Relaxed structures: Pm-3m Sc3InN(100) on Fm-3m TiN(100)

1 cell of Sc3InN(100) on 2 of TiN(100), with [001] along [001]; the film is strained by −5.0% and −5.0% in the plane and +3.8% along its normal. The learned potential PET-MAD placed the film on the substrate, for up to three pairs of terminations. DFT then relaxed up to 6 Å on each side of the interface, with the rest of the substrate held and the rest of the film rigid, and the same atoms of each slab alone.

The interface (3 In, 15 N, 9 Sc and 12 Ti atoms), relaxed in r2SCAN+rVV10:
39
Lattice="2.9929 2.9929 0 -2.9929 2.9929 0 0 0 38.4" pbc="T T F"
N -2.991 2.993 7.057
N 0.001 2.993 7.057
Ti -1.496 4.487 7.24
Ti 1.497 4.487 7.24
Ti -0.002 2.991 9.241
Ti 2.991 2.991 9.241
N -1.497 4.488 9.22
N 1.496 4.488 9.22
Ti 1.494 1.496 11.321
Ti 1.494 4.489 11.321
N 0 2.992 11.35
N 0 5.984 11.35
N 1.495 1.496 13.443
Ti -0.002 2.992 13.442
N 1.495 4.489 13.443
Ti 2.992 2.992 13.463
Ti 1.495 1.496 15.568
N -0.001 2.993 15.575
N 2.991 2.992 15.558
Ti 1.496 4.489 15.568
Ti 2.991 2.993 17.574
N 1.495 1.496 17.692
Ti -0.002 2.993 17.736
N 1.495 4.489 17.692
Sc 1.495 1.496 19.883
Sc 1.495 4.489 19.883
N -0.002 2.993 19.985
Sc -0.002 2.993 22.215
In 2.991 2.993 22.235
Sc 1.496 1.497 24.503
N -0.002 2.993 24.502
Sc 1.494 4.49 24.503
Sc 0.001 2.994 26.795
In 2.993 2.992 26.77
N 0.001 2.991 29.067
Sc -1.493 4.491 29.105
Sc 1.496 4.489 29.102
In -0.002 0.001 31.296
Sc -0.002 2.994 31.368

The strained slab of Pm-3m Sc3InN(100) alone (3 In, 3 N and 9 Sc atoms), relaxed in r2SCAN+rVV10:
15
Lattice="2.9929 2.9929 0 -2.9929 2.9929 0 0 0 25.6" pbc="T T F"
Sc 1.493 1.497 7.06
Sc 1.494 4.49 7.058
N -0.003 2.994 7.241
Sc -0.003 2.994 9.437
In 2.99 2.994 9.418
Sc -1.499 1.499 11.721
Sc 1.496 1.499 11.721
N -0.002 2.995 11.72
In 0 0.002 13.988
Sc 0.001 2.996 14.013
Sc -1.497 1.498 16.32
Sc 1.5 1.5 16.323
N 0.001 2.993 16.285
In -0.002 0.003 18.514
Sc -0.002 2.997 18.586
